Relaxed surfaces of Pd4GeP (Pnma)

Miller indices refer to the conventional cell with roughly a = 6.7 Å, b = 3.3 Å, c = 16.3 Å. A slab's termination, or an adsorbate's site, needn't be the most stable one. Unless it was free, the lattice is the bulk crystal's, which may come from another functional.

A (114) slab (16 Ge, 16 P and 64 Pd atoms), relaxed in RPBE with the first 48 atoms held:
96
Lattice="7.5007 0 0 -1.3853 20.2124 0 0 0 22.9317" pbc="T T F"
P 1.188 8.894 9.572
Pd 2.558 10.895 9.562
Ge -0.047 3.793 9.721
P -0.269 16.61 9.673
Ge 2.939 1.321 9.762
Pd 4.891 3.113 9.964
Pd 1.37 6.194 10.039
Pd 4.354 13.172 10.027
Pd 1.442 18.738 9.973
Pd 4.772 16.085 10.096
Pd 6.229 8.638 10.196
Pd -0.428 14.243 10.175
Pd 5.158 0.212 10.335
Pd 6.002 5.816 10.314
Pd 6.074 18.582 10.414
Pd 0.376 1.282 10.483
Pd 3.36 8.261 10.47
Pd -0.161 11.341 10.546
Pd 1.903 15.929 10.536
Ge 1.791 13.133 10.748
Ge 4.777 10.662 10.788
P 3.614 18.057 10.836
Pd 2.172 3.56 10.948
P 3.542 5.56 10.938
P -0.341 7.087 11.994
Pd 1.03 9.088 11.984
Ge 5.925 1.986 12.143
P 5.703 14.803 12.095
Ge 0.025 19.727 12.184
Pd 3.362 1.307 12.386
Pd 2.825 11.366 12.449
Pd -0.087 16.931 12.395
Pd -0.159 4.387 12.461
Pd 3.243 14.278 12.518
Pd 4.7 6.832 12.617
Pd 5.544 12.436 12.597
Pd 4.473 4.009 12.736
Pd 4.545 16.775 12.835
Pd 2.243 18.617 12.757
Pd 1.831 6.454 12.892
Pd 4.962 19.688 12.905
Pd 5.811 9.534 12.968
Pd 0.374 14.122 12.958
Ge 3.248 8.855 13.21
Ge 0.262 11.327 13.169
P 2.085 16.25 13.258
Pd 0.643 1.753 13.37
P 2.013 3.754 13.36
P 2.802 10.626 7.178
Pd 4.067 12.581 7.321
Ge 4.438 3.06 7.392
Ge 1.329 5.553 7.414
P 1.396 18.575 7.452
Pd 4.28 0.442 7.588
Pd 6.373 4.884 7.655
Pd 2.747 8.204 7.709
Pd 5.938 14.899 7.744
Pd -1.019 17.837 7.742
Pd 0.471 10.359 7.763
Pd 1.26 16.191 7.807
Pd 1.433 0.199 8.042
Pd 6.64 2.007 8.011
Pd 1.939 3.105 8.012
Pd -0.092 7.547 7.959
Pd 4.978 9.966 8.047
Ge 6.434 12.391 8.127
Ge 3.436 14.967 8.09
Pd 1.418 13.191 8.224
P 5.177 19.881 8.233
P 5.068 7.464 8.319
Pd 3.593 17.958 8.279
Pd 3.657 5.446 8.475
Pd -0.456 7.202 14.456
P 5.634 5.184 14.612
P 4.14 12.979 14.699
Pd 5.723 14.902 14.653
Pd 0.398 19.669 14.707
Ge 4.268 0.257 14.804
Ge 5.881 17.893 14.841
Pd 5.724 2.682 14.885
Pd 1.262 9.543 14.919
Pd 4.062 10.64 14.921
Pd 1.768 12.448 14.89
Pd 3.293 5.101 14.973
Pd 0.555 16.669 15.125
Pd 2.73 2.288 15.169
Pd 0.454 4.444 15.223
Pd 2.835 15.023 15.19
Pd 3.379 17.962 15.188
Pd 4.329 7.764 15.277
Pd 6.422 12.206 15.344
Ge 1.872 7.095 15.517
Ge 6.264 9.588 15.54
P 0.419 14.285 15.48
Pd 6.634 0.067 15.611
P 0.399 2.022 15.754

A (114) slab with H added as an adsorbate (16 Ge, 1 H, 16 P and 64 Pd atoms), relaxed in RPBE with the first 48 atoms held:
97
Lattice="7.5007 0 0 -1.3853 20.2124 0 0 0 22.9317" pbc="T T F"
P 2.802 10.626 5.928
Ge 4.438 3.06 6.142
Pd 4.067 12.581 6.071
Ge 1.329 5.553 6.164
P 1.396 18.575 6.202
Pd 4.28 0.442 6.338
Pd 6.373 4.884 6.405
Pd 2.747 8.204 6.459
Pd 0.471 10.359 6.513
Pd 5.938 14.899 6.494
Pd -1.019 17.837 6.492
Pd 1.26 16.191 6.557
Pd -0.092 7.547 6.709
Pd 1.433 0.199 6.792
Pd 6.64 2.007 6.761
Pd 1.939 3.105 6.762
Pd 4.978 9.966 6.797
Ge 3.436 14.967 6.84
Ge 6.434 12.391 6.877
Pd 1.418 13.191 6.974
Pd 3.593 17.958 7.029
P 5.177 19.881 6.983
P 5.068 7.464 7.069
Pd 3.657 5.446 7.225
P 1.188 8.894 8.322
Pd 2.558 10.895 8.312
P -0.269 16.61 8.423
Ge 2.939 1.321 8.512
Ge -0.047 3.793 8.471
Pd 4.891 3.113 8.714
Pd 1.442 18.738 8.723
Pd 1.37 6.194 8.789
Pd 4.354 13.172 8.777
Pd 4.772 16.085 8.846
Pd 6.229 8.638 8.946
Pd -0.428 14.243 8.925
Pd 5.158 0.212 9.085
Pd 6.002 5.816 9.064
Pd 0.376 1.282 9.233
Pd 3.36 8.261 9.22
Pd 6.074 18.582 9.164
Pd -0.161 11.341 9.296
Pd 1.903 15.929 9.286
Ge 4.777 10.662 9.538
Ge 1.791 13.133 9.498
P 3.614 18.057 9.586
Pd 2.172 3.56 9.698
P 3.542 5.56 9.688
Pd 1.03 8.926 10.745
P 5.548 14.657 10.747
P -0.337 6.949 10.773
Ge 5.769 1.914 10.923
Ge -0.022 19.713 10.912
Pd -0.251 4.235 11.026
Pd 2.692 11.305 11.141
Pd -0.085 16.971 11.085
Pd 3.275 1.357 11.284
Pd 4.728 6.784 11.359
Pd 5.427 12.334 11.425
Pd 3.167 14.215 11.411
Pd 4.404 4.036 11.537
Pd 4.493 16.701 11.527
Pd 2.223 18.697 11.461
Pd 1.836 6.231 11.607
Pd 5.845 9.391 11.634
Pd 4.971 19.521 11.63
Pd 0.265 14.149 11.713
Ge 3.238 8.794 11.999
Ge 0.191 11.188 11.981
Pd 0.441 1.661 12.083
P 1.986 3.572 12.197
P 2.032 16.307 12.152
Pd -0.407 7.143 13.216
P 5.451 5.302 13.419
Pd 5.558 14.804 13.44
Pd 0.157 19.511 13.413
Pd 5.412 2.318 13.545
Ge 4.023 0.054 13.648
Pd 4.041 10.543 13.604
Pd 1.705 12.388 13.595
P 4.046 12.914 13.553
Ge 5.669 17.698 13.621
Pd 1.269 9.477 13.696
Pd 0.145 4.227 13.824
Pd 3.133 4.925 13.839
Pd 0.366 16.527 13.888
Pd 3.113 17.704 13.9
Pd 4.365 7.538 14.047
Pd 2.44 2.091 14.056
Pd 6.342 12.134 14.144
Ge 1.889 7.05 14.247
Ge 6.236 9.49 14.238
P 0.276 14.143 14.204
Pd 2.697 14.903 14.195
Pd 5.019 20.026 14.411
P 0.091 1.823 14.467
H 3.037 16.408 15.077

A (114) slab with H added as an adsorbate (16 Ge, 1 H, 16 P and 64 Pd atoms), relaxed in RPBE with the first 48 atoms held:
97
Lattice="7.5007 0 0 -1.3853 20.2124 0 0 0 22.9317" pbc="T T F"
P 2.802 10.626 5.928
Ge 4.438 3.06 6.142
Pd 4.067 12.581 6.071
Ge 1.329 5.553 6.164
P 1.396 18.575 6.202
Pd 4.28 0.442 6.338
Pd 6.373 4.884 6.405
Pd 2.747 8.204 6.459
Pd 0.471 10.359 6.513
Pd 5.938 14.899 6.494
Pd -1.019 17.837 6.492
Pd 1.26 16.191 6.557
Pd -0.092 7.547 6.709
Pd 1.433 0.199 6.792
Pd 6.64 2.007 6.761
Pd 1.939 3.105 6.762
Pd 4.978 9.966 6.797
Ge 3.436 14.967 6.84
Ge 6.434 12.391 6.877
Pd 1.418 13.191 6.974
Pd 3.593 17.958 7.029
P 5.177 19.881 6.983
P 5.068 7.464 7.069
Pd 3.657 5.446 7.225
P 1.188 8.894 8.322
Pd 2.558 10.895 8.312
P -0.269 16.61 8.423
Ge 2.939 1.321 8.512
Ge -0.047 3.793 8.471
Pd 4.891 3.113 8.714
Pd 1.442 18.738 8.723
Pd 1.37 6.194 8.789
Pd 4.354 13.172 8.777
Pd 4.772 16.085 8.846
Pd 6.229 8.638 8.946
Pd -0.428 14.243 8.925
Pd 5.158 0.212 9.085
Pd 6.002 5.816 9.064
Pd 0.376 1.282 9.233
Pd 3.36 8.261 9.22
Pd 6.074 18.582 9.164
Pd -0.161 11.341 9.296
Pd 1.903 15.929 9.286
Ge 4.777 10.662 9.538
Ge 1.791 13.133 9.498
P 3.614 18.057 9.586
Pd 2.172 3.56 9.698
P 3.542 5.56 9.688
P -0.395 7.032 10.779
Pd 1.049 8.948 10.752
P 5.595 14.691 10.777
Ge 5.778 1.891 10.938
Pd -0.278 4.13 11.032
Pd -0.237 16.815 11.018
Ge -0.115 19.651 11.018
Pd 2.694 11.317 11.155
Pd 3.258 1.256 11.266
Pd 3.255 14.166 11.315
Pd 4.699 6.73 11.395
Pd 5.485 12.32 11.411
Pd 2.102 18.572 11.42
Pd 4.371 3.956 11.512
Pd 1.751 6.209 11.605
Pd 5.856 9.359 11.636
Pd 4.357 16.718 11.596
Pd 4.824 19.533 11.593
Pd 0.364 14.096 11.685
Ge 3.262 8.821 11.986
Ge 0.216 11.182 12.029
P 1.935 16.194 12.042
P 1.965 3.627 12.15
Pd 0.444 1.588 12.163
Pd -0.448 7.178 13.234
Pd 5.641 14.862 13.346
P 5.514 5.238 13.402
P 4.074 12.957 13.51
Ge 4.17 0.347 13.616
Pd 4.092 10.599 13.586
Ge 5.617 17.782 13.607
Pd 0.388 19.566 13.593
Pd 5.543 2.646 13.73
Pd 1.322 9.463 13.706
Pd 1.733 12.388 13.661
Pd 0.317 4.371 13.837
Pd 3.214 4.998 13.802
Pd 2.699 14.999 13.944
Pd 0.355 16.648 13.885
Pd 3.064 18.021 13.938
Pd 2.51 2.244 14.024
Pd 4.309 7.657 14.035
Pd 6.369 12.215 14.147
Ge 6.271 9.556 14.247
P 0.326 14.216 14.209
Ge 1.86 7.021 14.252
Pd 5.141 20.198 14.297
H 1.24 18.164 14.468
P 0.198 1.992 14.556

A (114) slab with H added as an adsorbate (16 Ge, 1 H, 16 P and 64 Pd atoms), relaxed in RPBE with the first 48 atoms held:
97
Lattice="7.5007 0 0 -1.3853 20.2124 0 0 0 22.9317" pbc="T T F"
P 2.802 10.626 5.928
Ge 4.438 3.06 6.142
Pd 4.067 12.581 6.071
Ge 1.329 5.553 6.164
P 1.396 18.575 6.202
Pd 4.28 0.442 6.338
Pd 6.373 4.884 6.405
Pd 2.747 8.204 6.459
Pd 0.471 10.359 6.513
Pd 5.938 14.899 6.494
Pd -1.019 17.837 6.492
Pd 1.26 16.191 6.557
Pd -0.092 7.547 6.709
Pd 1.433 0.199 6.792
Pd 6.64 2.007 6.761
Pd 1.939 3.105 6.762
Pd 4.978 9.966 6.797
Ge 3.436 14.967 6.84
Ge 6.434 12.391 6.877
Pd 1.418 13.191 6.974
Pd 3.593 17.958 7.029
P 5.177 19.881 6.983
P 5.068 7.464 7.069
Pd 3.657 5.446 7.225
P 1.188 8.894 8.322
Pd 2.558 10.895 8.312
P -0.269 16.61 8.423
Ge 2.939 1.321 8.512
Ge -0.047 3.793 8.471
Pd 4.891 3.113 8.714
Pd 1.442 18.738 8.723
Pd 1.37 6.194 8.789
Pd 4.354 13.172 8.777
Pd 4.772 16.085 8.846
Pd 6.229 8.638 8.946
Pd -0.428 14.243 8.925
Pd 5.158 0.212 9.085
Pd 6.002 5.816 9.064
Pd 0.376 1.282 9.233
Pd 3.36 8.261 9.22
Pd 6.074 18.582 9.164
Pd -0.161 11.341 9.296
Pd 1.903 15.929 9.286
Ge 4.777 10.662 9.538
Ge 1.791 13.133 9.498
P 3.614 18.057 9.586
Pd 2.172 3.56 9.698
P 3.542 5.56 9.688
Pd 1.024 9.026 10.742
P -0.381 7.032 10.797
P 5.628 14.718 10.8
Ge 5.709 1.912 10.929
Ge -0.079 19.684 10.942
Pd -0.204 4.219 11.084
Pd -0.127 16.869 11.075
Pd 2.752 11.359 11.238
Pd 3.201 1.352 11.325
Pd 3.242 14.226 11.301
Pd 4.703 6.787 11.364
Pd 5.478 12.333 11.393
Pd 2.158 18.666 11.449
Pd 4.396 4.049 11.511
Pd 4.443 16.741 11.544
Pd 1.761 6.388 11.644
Pd 5.851 9.396 11.65
Pd 4.894 19.523 11.592
Pd 0.338 14.051 11.714
Ge 3.272 8.838 11.871
Ge 0.224 11.211 11.958
Pd 0.328 1.604 12.142
P 1.919 3.408 12.118
P 2.012 16.304 12.227
Pd 6.838 7.214 13.306
Pd 5.525 14.785 13.311
P 5.222 5.371 13.437
P 3.934 12.796 13.424
Pd 0.14 19.424 13.422
Pd 5.257 2.365 13.592
Ge 3.965 0.054 13.701
Pd 4.066 10.386 13.729
Ge 5.617 17.714 13.651
Pd 2.947 4.721 13.771
Pd 1.453 9.115 13.813
Pd 1.599 12.181 13.76
Pd 0.29 16.487 13.907
Pd 3.094 17.755 13.9
Pd -0.111 4.4 13.958
Pd 3.866 7.432 14.03
Pd 2.583 14.779 13.976
Pd 2.292 1.984 14.116
Ge 6.47 9.677 14.189
Pd 6.225 12.198 14.169
P 0.227 14.103 14.216
Pd 5.003 20.106 14.344
Ge 1.48 6.598 14.39
P -0.069 1.996 14.513
H 3.119 9.116 14.687

A (114) slab with H added as an adsorbate (16 Ge, 1 H, 16 P and 64 Pd atoms), relaxed in RPBE with the first 48 atoms held:
97
Lattice="7.5007 0 0 -1.3853 20.2124 0 0 0 22.9317" pbc="T T F"
P 2.802 10.626 5.928
Ge 4.438 3.06 6.142
Pd 4.067 12.581 6.071
Ge 1.329 5.553 6.164
P 1.396 18.575 6.202
Pd 4.28 0.442 6.338
Pd 6.373 4.884 6.405
Pd 2.747 8.204 6.459
Pd 0.471 10.359 6.513
Pd 5.938 14.899 6.494
Pd -1.019 17.837 6.492
Pd 1.26 16.191 6.557
Pd -0.092 7.547 6.709
Pd 1.433 0.199 6.792
Pd 6.64 2.007 6.761
Pd 1.939 3.105 6.762
Pd 4.978 9.966 6.797
Ge 3.436 14.967 6.84
Ge 6.434 12.391 6.877
Pd 1.418 13.191 6.974
Pd 3.593 17.958 7.029
P 5.177 19.881 6.983
P 5.068 7.464 7.069
Pd 3.657 5.446 7.225
P 1.188 8.894 8.322
Pd 2.558 10.895 8.312
P -0.269 16.61 8.423
Ge 2.939 1.321 8.512
Ge -0.047 3.793 8.471
Pd 4.891 3.113 8.714
Pd 1.442 18.738 8.723
Pd 1.37 6.194 8.789
Pd 4.354 13.172 8.777
Pd 4.772 16.085 8.846
Pd 6.229 8.638 8.946
Pd -0.428 14.243 8.925
Pd 5.158 0.212 9.085
Pd 6.002 5.816 9.064
Pd 0.376 1.282 9.233
Pd 3.36 8.261 9.22
Pd 6.074 18.582 9.164
Pd -0.161 11.341 9.296
Pd 1.903 15.929 9.286
Ge 4.777 10.662 9.538
Ge 1.791 13.133 9.498
P 3.614 18.057 9.586
Pd 2.172 3.56 9.698
P 3.542 5.56 9.688
Pd 1.033 8.951 10.741
P -0.387 7.003 10.807
P 5.615 14.686 10.78
Ge 5.85 1.945 10.878
Ge -0.063 19.694 10.949
Pd 3.326 1.276 11.136
Pd -0.249 4.358 11.117
Pd 2.672 11.339 11.144
Pd -0.116 16.841 11.083
Pd 3.238 14.248 11.341
Pd 4.723 6.708 11.393
Pd 5.44 12.3 11.415
Pd 4.41 3.937 11.531
Pd 4.478 16.774 11.524
Pd 2.132 18.629 11.492
Pd 1.844 6.278 11.624
Pd 5.843 9.305 11.658
Pd 0.33 14.017 11.685
Pd 4.874 19.652 11.659
Pd 0.559 1.742 12.007
Ge 3.23 8.778 11.98
Ge 0.18 11.151 12.01
P 2.022 3.732 12.192
P 2.081 16.313 12.256
Pd -0.453 7.01 13.277
Pd 5.597 14.797 13.315
P 5.633 5.006 13.387
Ge 4.11 0.11 13.484
P 4.021 12.899 13.499
Ge 5.772 17.773 13.488
Pd 0.129 19.667 13.511
Pd 5.652 2.34 13.564
Pd 4.055 10.549 13.566
Pd 1.256 9.369 13.709
Pd 1.681 12.279 13.67
Pd 3.303 4.97 13.841
Pd 2.63 2.154 13.924
Pd 0.37 4.171 13.901
Pd 0.387 16.539 13.925
Pd 3.233 17.791 13.936
Pd 4.311 7.672 14.02
Pd 6.323 12.149 14.149
Pd 2.674 14.844 14.055
P 0.301 14.142 14.185
Ge 1.88 6.961 14.302
Ge 6.245 9.497 14.258
P 0.318 1.552 14.407
Pd 4.953 19.925 14.593
H 3.894 18.573 15.341

A (114) slab with CO added as an adsorbate (1 C, 16 Ge, 1 O, 16 P and 64 Pd atoms), relaxed in RPBE with the first 48 atoms held:
98
Lattice="7.5007 0 0 -1.3853 20.2124 0 0 0 22.9317" pbc="T T F"
P 2.802 10.626 5.928
Ge 4.438 3.06 6.142
Pd 4.067 12.581 6.071
Ge 1.329 5.553 6.164
P 1.396 18.575 6.202
Pd 4.28 0.442 6.338
Pd 6.373 4.884 6.405
Pd 2.747 8.204 6.459
Pd 0.471 10.359 6.513
Pd 5.938 14.899 6.494
Pd -1.019 17.837 6.492
Pd 1.26 16.191 6.557
Pd -0.092 7.547 6.709
Pd 1.433 0.199 6.792
Pd 6.64 2.007 6.761
Pd 1.939 3.105 6.762
Pd 4.978 9.966 6.797
Ge 3.436 14.967 6.84
Ge 6.434 12.391 6.877
Pd 1.418 13.191 6.974
Pd 3.593 17.958 7.029
P 5.177 19.881 6.983
P 5.068 7.464 7.069
Pd 3.657 5.446 7.225
P 1.188 8.894 8.322
Pd 2.558 10.895 8.312
P -0.269 16.61 8.423
Ge 2.939 1.321 8.512
Ge -0.047 3.793 8.471
Pd 4.891 3.113 8.714
Pd 1.442 18.738 8.723
Pd 1.37 6.194 8.789
Pd 4.354 13.172 8.777
Pd 4.772 16.085 8.846
Pd 6.229 8.638 8.946
Pd -0.428 14.243 8.925
Pd 5.158 0.212 9.085
Pd 6.002 5.816 9.064
Pd 0.376 1.282 9.233
Pd 3.36 8.261 9.22
Pd 6.074 18.582 9.164
Pd -0.161 11.341 9.296
Pd 1.903 15.929 9.286
Ge 4.777 10.662 9.538
Ge 1.791 13.133 9.498
P 3.614 18.057 9.586
Pd 2.172 3.56 9.698
P 3.542 5.56 9.688
Pd 1.044 8.972 10.743
P -0.401 7.039 10.8
P 5.635 14.705 10.792
Ge 5.844 1.93 10.888
Pd -0.196 16.828 11.013
Ge -0.057 19.68 10.96
Pd -0.259 4.332 11.129
Pd 2.698 11.342 11.145
Pd 3.324 1.232 11.164
Pd 3.283 14.214 11.297
Pd 4.715 6.705 11.406
Pd 5.491 12.314 11.411
Pd 4.397 3.92 11.507
Pd 1.815 6.292 11.62
Pd 4.435 16.767 11.582
Pd 2.127 18.556 11.562
Pd 4.864 19.609 11.608
Pd 5.856 9.315 11.655
Pd 0.388 14.079 11.686
Pd 0.546 1.726 12.024
Ge 3.246 8.806 11.971
Ge 0.213 11.159 12.034
P 2 16.183 12.059
P 2.016 3.762 12.171
Pd -0.466 7.075 13.277
Pd 5.655 14.822 13.327
P 5.662 5.036 13.355
Ge 4.135 0.182 13.479
P 4.079 12.93 13.505
Ge 5.825 17.826 13.465
Pd 0.223 19.703 13.513
Pd 5.698 2.529 13.623
Pd 4.092 10.593 13.563
Pd 1.305 9.396 13.715
Pd 1.724 12.336 13.668
Pd 3.345 5.025 13.809
Pd 0.447 16.594 13.825
Pd 2.655 2.23 13.905
Pd 0.447 4.305 13.913
Pd 4.281 7.742 14.022
Pd 2.738 14.9 13.987
Pd 3.19 17.765 14.066
Pd 6.369 12.182 14.154
P 0.344 14.182 14.21
Ge 1.864 6.959 14.304
Ge 6.275 9.534 14.253
P 0.361 1.7 14.426
Pd 5.042 20.071 14.375
C 3.274 17.57 15.963
O 3.308 17.47 17.112

A (114) slab with CO added as an adsorbate (1 C, 16 Ge, 1 O, 16 P and 64 Pd atoms), relaxed in RPBE with the first 48 atoms held:
98
Lattice="7.5007 0 0 -1.3853 20.2124 0 0 0 22.9317" pbc="T T F"
P 2.802 10.626 5.928
Ge 4.438 3.06 6.142
Pd 4.067 12.581 6.071
Ge 1.329 5.553 6.164
P 1.396 18.575 6.202
Pd 4.28 0.442 6.338
Pd 6.373 4.884 6.405
Pd 2.747 8.204 6.459
Pd 0.471 10.359 6.513
Pd 5.938 14.899 6.494
Pd -1.019 17.837 6.492
Pd 1.26 16.191 6.557
Pd -0.092 7.547 6.709
Pd 1.433 0.199 6.792
Pd 6.64 2.007 6.761
Pd 1.939 3.105 6.762
Pd 4.978 9.966 6.797
Ge 3.436 14.967 6.84
Ge 6.434 12.391 6.877
Pd 1.418 13.191 6.974
Pd 3.593 17.958 7.029
P 5.177 19.881 6.983
P 5.068 7.464 7.069
Pd 3.657 5.446 7.225
P 1.188 8.894 8.322
Pd 2.558 10.895 8.312
P -0.269 16.61 8.423
Ge 2.939 1.321 8.512
Ge -0.047 3.793 8.471
Pd 4.891 3.113 8.714
Pd 1.442 18.738 8.723
Pd 1.37 6.194 8.789
Pd 4.354 13.172 8.777
Pd 4.772 16.085 8.846
Pd 6.229 8.638 8.946
Pd -0.428 14.243 8.925
Pd 5.158 0.212 9.085
Pd 6.002 5.816 9.064
Pd 0.376 1.282 9.233
Pd 3.36 8.261 9.22
Pd 6.074 18.582 9.164
Pd -0.161 11.341 9.296
Pd 1.903 15.929 9.286
Ge 4.777 10.662 9.538
Ge 1.791 13.133 9.498
P 3.614 18.057 9.586
Pd 2.172 3.56 9.698
P 3.542 5.56 9.688
Pd 1.039 8.961 10.742
P -0.392 7.021 10.804
P 5.551 14.655 10.754
Ge 5.83 1.909 10.904
Pd -0.182 16.868 10.975
Ge -0.05 19.682 10.952
Pd -0.258 4.332 11.133
Pd 2.692 11.319 11.134
Pd 3.335 1.229 11.2
Pd 4.72 6.71 11.401
Pd 5.461 12.309 11.419
Pd 3.204 14.182 11.435
Pd 4.399 3.926 11.499
Pd 4.467 16.713 11.539
Pd 2.147 18.574 11.53
Pd 1.824 6.285 11.619
Pd 4.896 19.576 11.613
Pd 5.857 9.318 11.661
Pd 0.298 14.122 11.698
Pd 0.541 1.716 12.021
Ge 3.245 8.809 11.973
Ge 0.212 11.18 12.022
P 1.962 16.193 11.956
P 2.027 3.727 12.185
P 5.656 5.017 13.35
Pd -0.459 7.054 13.28
Pd 5.609 14.832 13.426
Ge 5.771 17.785 13.533
Pd 0.194 19.659 13.495
Ge 4.095 0.074 13.592
Pd 5.671 2.492 13.602
Pd 4.086 10.61 13.565
Pd 1.754 12.441 13.602
P 4.101 12.953 13.598
Pd 1.287 9.423 13.7
Pd 3.327 5.008 13.808
Pd 0.444 16.577 13.761
Pd 2.651 2.184 13.921
Pd 0.428 4.246 13.915
Pd 4.293 7.735 14.013
Pd 3.197 17.716 13.993
Ge 6.265 9.527 14.248
Pd 6.392 12.177 14.156
P 0.321 14.192 14.204
Ge 1.876 6.982 14.284
Pd 2.782 14.956 14.269
P 0.341 1.692 14.421
Pd 5.033 20.05 14.404
C 3.229 16.53 15.62
O 3.38 16.491 16.78

A (114) slab (16 Ge, 16 P and 64 Pd atoms), relaxed in RPBE with the first 48 atoms held:
96
Lattice="7.5007 0 0 -1.3853 20.2124 0 0 0 22.9317" pbc="T T F"
P 2.802 10.626 5.928
Ge 4.438 3.06 6.142
Pd 4.067 12.581 6.071
Ge 1.329 5.553 6.164
P 1.396 18.575 6.202
Pd 4.28 0.442 6.338
Pd 6.373 4.884 6.405
Pd 2.747 8.204 6.459
Pd 0.471 10.359 6.513
Pd 5.938 14.899 6.494
Pd -1.019 17.837 6.492
Pd 1.26 16.191 6.557
Pd -0.092 7.547 6.709
Pd 1.433 0.199 6.792
Pd 6.64 2.007 6.761
Pd 1.939 3.105 6.762
Pd 4.978 9.966 6.797
Ge 3.436 14.967 6.84
Ge 6.434 12.391 6.877
Pd 1.418 13.191 6.974
Pd 3.593 17.958 7.029
P 5.177 19.881 6.983
P 5.068 7.464 7.069
Pd 3.657 5.446 7.225
P 1.188 8.894 8.322
Pd 2.558 10.895 8.312
P -0.269 16.61 8.423
Ge 2.939 1.321 8.512
Ge -0.047 3.793 8.471
Pd 4.891 3.113 8.714
Pd 1.442 18.738 8.723
Pd 1.37 6.194 8.789
Pd 4.354 13.172 8.777
Pd 4.772 16.085 8.846
Pd 6.229 8.638 8.946
Pd -0.428 14.243 8.925
Pd 5.158 0.212 9.085
Pd 6.002 5.816 9.064
Pd 0.376 1.282 9.233
Pd 3.36 8.261 9.22
Pd 6.074 18.582 9.164
Pd -0.161 11.341 9.296
Pd 1.903 15.929 9.286
Ge 4.777 10.662 9.538
Ge 1.791 13.133 9.498
P 3.614 18.057 9.586
Pd 2.172 3.56 9.698
P 3.542 5.56 9.688
Pd 1.034 8.934 10.746
P -0.348 6.966 10.773
P 5.595 14.686 10.774
Ge 5.753 1.909 10.941
Ge -0.035 19.716 10.922
Pd -0.254 4.214 11.029
Pd -0.09 16.95 11.099
Pd 2.688 11.319 11.158
Pd 3.254 1.365 11.324
Pd 3.232 14.209 11.337
Pd 4.72 6.778 11.361
Pd 5.459 12.319 11.406
Pd 2.209 18.709 11.442
Pd 4.396 4.034 11.509
Pd 1.818 6.229 11.605
Pd 5.845 9.377 11.635
Pd 4.464 16.732 11.551
Pd 4.959 19.542 11.6
Pd 0.321 14.113 11.692
Ge 3.236 8.787 11.997
Ge 0.194 11.168 12
Pd 0.415 1.656 12.125
P 1.975 3.561 12.183
P 2.027 16.355 12.237
Pd -0.432 7.15 13.213
Pd 5.561 14.779 13.336
P 5.443 5.286 13.419
Pd 0.194 19.51 13.421
P 4.011 12.888 13.474
Pd 5.402 2.484 13.632
Pd 4.045 10.526 13.606
Ge 5.657 17.768 13.618
Ge 4.018 0.146 13.679
Pd 1.285 9.435 13.704
Pd 1.68 12.324 13.654
Pd 0.182 4.301 13.84
Pd 3.136 4.907 13.824
Pd 0.315 16.537 13.92
Pd 3.13 17.823 13.897
Pd 4.33 7.534 14.046
Pd 2.644 14.894 14.012
Pd 2.413 2.12 14.093
Pd 6.323 12.141 14.14
Ge 6.241 9.496 14.247
P 0.272 14.151 14.192
Ge 1.858 7.001 14.257
Pd 5.031 20.14 14.338
P 0.069 1.945 14.513
